Relaxed structures from a DFT study of these cases:
- the etch step (*Si)(*SiH)2SiF + F2(g) → (*Si)(*SiH)SiF2 + *SiHF (F2 breaking the Si-Si chain bond) on Si(110), with one H on each top Si atom
- the etch step F2(g) → F (on a further H) + F (on the site's neighbour Si), with the surface's Si-H parted, which frees HF (the first reaction of F2 near the Si-Si chain bond of (*Si)(*SiH)2SiF) on Si(110), with one H on each top Si atom

They can include metastable forms, forms that only their symmetry keeps from distorting, and reference structures, such as a clean host or a free molecule. Many lattices were held, and may come from another functional. Learned potentials proposed many of the starting structures, and made any amorphous part.

A slab (3 F, 23 H and 60 Si atoms), relaxed in r2SCAN+rVV10 with the first 24 atoms held:
86
Lattice="11.531 0 0 0 10.8715 0 0 0 22.5" pbc="T T F"
H 0 0.874 6
H 3.844 0.874 6
H 7.687 0.874 6
H 1.922 3.203 6
H 5.766 3.203 6
H 9.609 3.203 6
H 0 6.309 6
H 3.844 6.309 6
H 7.687 6.309 6
H 1.922 8.639 6
H 5.766 8.639 6
H 9.609 8.639 6
Si 0 0 7.214
Si 3.844 0 7.214
Si 7.687 0 7.214
Si 1.922 4.077 7.214
Si 5.766 4.077 7.214
Si 9.609 4.077 7.214
Si 0 5.436 7.214
Si 3.844 5.436 7.214
Si 7.687 5.436 7.214
Si 1.922 9.513 7.214
Si 5.766 9.513 7.214
Si 9.609 9.513 7.214
Si 0.008 1.369 9.119
Si 3.845 1.36 9.128
Si 7.687 1.362 9.124
Si 1.928 2.723 9.123
Si 5.768 2.72 9.132
Si 9.608 2.715 9.127
Si 3.845 6.799 9.128
Si 7.684 6.789 9.138
Si 11.524 6.791 9.121
Si 1.913 8.145 9.117
Si 5.768 8.153 9.125
Si 9.608 8.153 9.127
Si 0.012 0.028 11.041
Si 7.692 0.005 11.039
Si 1.926 4.084 11.038
Si 9.603 4.07 11.048
Si 3.845 5.438 11.045
Si 11.52 5.427 11.033
Si 1.912 9.496 11.031
Si 5.77 9.516 11.037
Si 9.629 9.547 11.022
Si 3.828 10.842 11.025
Si 5.755 4.076 11.061
Si 7.69 5.429 11.066
Si 5.712 2.634 12.923
Si 11.522 6.792 12.937
Si 7.728 6.856 12.936
Si 1.925 8.107 12.928
Si 9.646 8.221 12.946
Si 3.79 1.285 12.96
Si 7.675 1.353 12.965
Si 11.522 1.412 12.951
Si 1.932 2.731 12.953
Si 9.571 2.75 12.992
Si 3.885 6.784 12.97
Si 5.785 8.17 12.959
Si 0.037 0.04 14.835
Si 0.032 5.429 14.84
Si 1.875 9.454 14.822
Si 7.672 0.007 14.88
Si 1.951 4.111 14.851
Si 9.613 4.122 14.911
Si 3.891 5.45 14.909
Si 5.769 9.508 14.88
Si 9.638 9.61 14.859
Si 3.794 10.761 14.87
Si 5.386 3.64 15.007
Si 8.177 5.977 15.058
H 9.046 6.962 15.742
F 6.808 3.593 15.755
F 4.575 2.663 15.99
F 6.839 6.051 15.966
H 0.057 6.307 16.049
H 1.819 8.595 16.044
H 3.682 0.633 16.147
H 0.093 0.885 16.066
H 7.662 0.891 16.083
H 1.901 3.251 16.069
H 9.633 3.282 16.142
H 3.879 6.293 16.137
H 5.79 8.623 16.08
H 9.716 8.822 16.119

A slab (3 F, 23 H and 60 Si atoms), relaxed in r2SCAN+rVV10 with the first 24 atoms held:
86
Lattice="11.531 0 0 0 10.8715 0 0 0 25" pbc="T T F"
H 0 0.874 6
H 3.844 0.874 6
H 7.687 0.874 6
H 1.922 3.203 6
H 5.766 3.203 6
H 9.609 3.203 6
H 0 6.309 6
H 3.844 6.309 6
H 7.687 6.309 6
H 1.922 8.639 6
H 5.766 8.639 6
H 9.609 8.639 6
Si 0 0 7.214
Si 3.844 0 7.214
Si 7.687 0 7.214
Si 1.922 4.077 7.214
Si 5.766 4.077 7.214
Si 9.609 4.077 7.214
Si 0 5.436 7.214
Si 3.844 5.436 7.214
Si 7.687 5.436 7.214
Si 1.922 9.513 7.214
Si 5.766 9.513 7.214
Si 9.609 9.513 7.214
Si 0 1.358 9.128
Si 3.842 1.358 9.126
Si 7.688 1.358 9.128
Si 1.921 2.717 9.127
Si 5.765 2.714 9.122
Si 9.61 2.716 9.127
Si -0.001 6.795 9.126
Si 3.843 6.798 9.126
Si 7.687 6.799 9.122
Si 1.92 8.155 9.128
Si 5.765 8.155 9.128
Si 9.61 8.155 9.128
Si 3.841 -0.001 11.044
Si 7.689 0.001 11.048
Si 11.529 0.003 11.049
Si 1.92 4.075 11.045
Si 5.763 4.082 11.032
Si 9.612 4.075 11.045
Si 0 5.435 11.042
Si 3.841 5.436 11.041
Si 7.689 5.43 11.032
Si 1.92 9.512 11.047
Si 5.765 9.516 11.046
Si 9.61 9.512 11.047
Si 5.765 2.71 12.939
Si 7.685 6.802 12.939
Si 3.838 1.356 12.962
Si 7.692 1.359 12.969
Si 11.527 1.362 12.969
Si 1.92 2.719 12.965
Si 9.606 2.729 12.972
Si 0.003 6.787 12.963
Si 3.847 6.794 12.959
Si 1.921 8.152 12.966
Si 5.762 8.159 12.966
Si 9.616 8.152 12.967
Si 5.749 4.081 14.845
Si 7.686 5.404 14.825
Si 1.919 4.081 14.878
Si 9.627 4.088 14.901
Si 0.012 5.44 14.886
Si 3.834 5.432 14.876
Si 1.923 9.52 14.873
Si 5.764 9.525 14.877
Si 9.609 9.517 14.877
Si 3.842 10.865 14.875
Si 7.688 10.862 14.88
Si 11.53 10.859 14.875
H 0.001 0.86 16.087
H 3.839 0.871 16.082
H 7.691 0.865 16.089
F 5.757 3.12 16.15
H 1.923 3.209 16.09
H 9.605 3.204 16.101
H 0.038 6.329 16.081
H 3.851 6.304 16.088
F 7.647 6.39 16.147
H 1.923 8.649 16.087
H 5.759 8.645 16.083
H 9.617 8.639 16.086
H 8.827 6.177 17.394
F 9.567 5.871 17.872

A slab (3 F, 23 H and 60 Si atoms), relaxed in r2SCAN+rVV10 with the first 24 atoms held:
86
Lattice="11.531 0 0 0 10.8715 0 0 0 27.5" pbc="T T F"
H 0 0.874 6
H 3.844 0.874 6
H 7.687 0.874 6
H 1.922 3.203 6
H 5.766 3.203 6
H 9.609 3.203 6
H 0 6.309 6
H 3.844 6.309 6
H 7.687 6.309 6
H 1.922 8.639 6
H 5.766 8.639 6
H 9.609 8.639 6
Si 0 0 7.214
Si 3.844 0 7.214
Si 7.687 0 7.214
Si 1.922 4.077 7.214
Si 5.766 4.077 7.214
Si 9.609 4.077 7.214
Si 0 5.436 7.214
Si 3.844 5.436 7.214
Si 7.687 5.436 7.214
Si 1.922 9.513 7.214
Si 5.766 9.513 7.214
Si 9.609 9.513 7.214
Si 3.844 1.362 9.123
Si 7.686 1.359 9.128
Si 11.523 1.369 9.118
Si 1.923 2.716 9.128
Si 5.763 2.72 9.131
Si 9.603 2.723 9.123
Si 0.007 6.789 9.121
Si 3.846 6.788 9.139
Si 7.686 6.8 9.126
Si 9.619 8.144 9.116
Si 1.923 8.153 9.127
Si 5.762 8.152 9.124
Si 3.839 0.004 11.038
Si 11.519 0.028 11.04
Si 9.605 4.084 11.038
Si 0.011 5.426 11.034
Si 7.684 5.438 11.043
Si 1.902 9.545 11.022
Si 5.76 9.515 11.037
Si 9.62 9.495 11.03
Si 7.703 10.839 11.023
Si 1.928 4.07 11.051
Si 5.776 4.075 11.059
Si 3.841 5.429 11.069
Si 5.823 2.628 12.917
Si 0.008 6.791 12.938
Si 3.804 6.852 12.942
Si 9.605 8.106 12.928
Si 1.885 8.219 12.948
Si 7.744 1.279 12.958
Si 0.01 1.411 12.951
Si 3.857 1.35 12.965
Si 1.961 2.749 12.995
Si 9.599 2.729 12.952
Si 7.645 6.784 12.966
Si 5.744 8.169 12.961
Si 11.495 0.037 14.834
Si 9.575 4.109 14.849
Si 11.494 5.427 14.841
Si 9.657 9.452 14.823
Si 3.861 0.005 14.882
Si 1.912 4.122 14.913
Si 7.636 5.45 14.904
Si 5.764 9.505 14.882
Si 1.894 9.608 14.86
Si 7.738 10.76 14.871
Si 6.142 3.64 14.998
Si 3.349 5.976 15.066
F 4.712 3.596 15.729
H 2.474 6.964 15.737
F 6.942 2.666 15.992
F 4.677 6.049 15.988
H 11.468 6.305 16.05
H 9.712 8.593 16.045
H 7.849 0.637 16.145
H 3.87 0.889 16.085
H 11.439 0.882 16.065
H 9.622 3.249 16.066
H 1.894 3.28 16.143
H 7.648 6.292 16.133
H 5.745 8.618 16.082
H 1.816 8.822 16.121

A slab (3 F, 23 H and 60 Si atoms), relaxed in r2SCAN+rVV10 with the first 24 atoms held:
86
Lattice="11.531 0 0 0 10.8715 0 0 0 27.5" pbc="T T F"
H 0 0.874 6
H 3.844 0.874 6
H 7.687 0.874 6
H 1.922 3.203 6
H 5.766 3.203 6
H 9.609 3.203 6
H 0 6.31 6
H 3.844 6.31 6
H 7.687 6.31 6
H 1.922 8.639 6
H 5.766 8.639 6
H 9.609 8.639 6
Si 0 0 7.214
Si 3.844 0 7.214
Si 7.687 0 7.214
Si 1.922 4.077 7.214
Si 5.766 4.077 7.214
Si 9.609 4.077 7.214
Si 0 5.436 7.214
Si 3.844 5.436 7.214
Si 7.687 5.436 7.214
Si 1.922 9.513 7.214
Si 5.766 9.513 7.214
Si 9.609 9.513 7.214
Si 0.008 1.369 9.118
Si 3.845 1.359 9.128
Si 7.688 1.361 9.124
Si 1.928 2.723 9.123
Si 5.768 2.72 9.131
Si 9.608 2.716 9.128
Si 3.845 6.799 9.126
Si 7.684 6.789 9.139
Si 11.524 6.789 9.122
Si 1.912 8.144 9.116
Si 5.769 8.152 9.124
Si 9.608 8.153 9.127
Si 0.013 0.028 11.04
Si 7.694 0.004 11.038
Si 1.925 4.084 11.039
Si 3.845 5.439 11.044
Si 11.519 5.426 11.035
Si 1.912 9.495 11.03
Si 5.772 9.515 11.038
Si 9.63 9.544 11.023
Si 3.829 10.839 11.024
Si 5.753 4.076 11.059
Si 9.602 4.07 11.051
Si 7.688 5.429 11.069
Si 5.709 2.63 12.917
Si 11.521 6.791 12.939
Si 7.724 6.851 12.943
Si 1.924 8.107 12.928
Si 9.643 8.218 12.949
Si 3.789 1.279 12.959
Si 7.675 1.351 12.963
Si 11.522 1.411 12.952
Si 1.933 2.728 12.952
Si 9.571 2.748 12.994
Si 3.885 6.786 12.967
Si 5.786 8.17 12.962
Si 0.035 0.037 14.835
Si 1.957 4.109 14.849
Si 0.038 5.426 14.842
Si 1.874 9.452 14.824
Si 7.67 0.008 14.881
Si 9.621 4.119 14.914
Si 3.894 5.452 14.905
Si 5.768 9.507 14.884
Si 9.635 9.61 14.861
Si 3.793 10.76 14.872
Si 5.39 3.643 14.997
Si 8.188 5.976 15.066
F 6.818 3.608 15.733
H 9.076 6.963 15.721
F 4.591 2.665 15.988
F 6.872 6.059 16.003
H 1.819 8.591 16.044
H 3.678 0.64 16.144
H 0.091 0.883 16.066
H 7.659 0.893 16.082
H 1.911 3.251 16.068
H 9.638 3.275 16.143
H 0.063 6.303 16.052
H 3.884 6.292 16.135
H 5.791 8.62 16.084
H 9.711 8.827 16.124
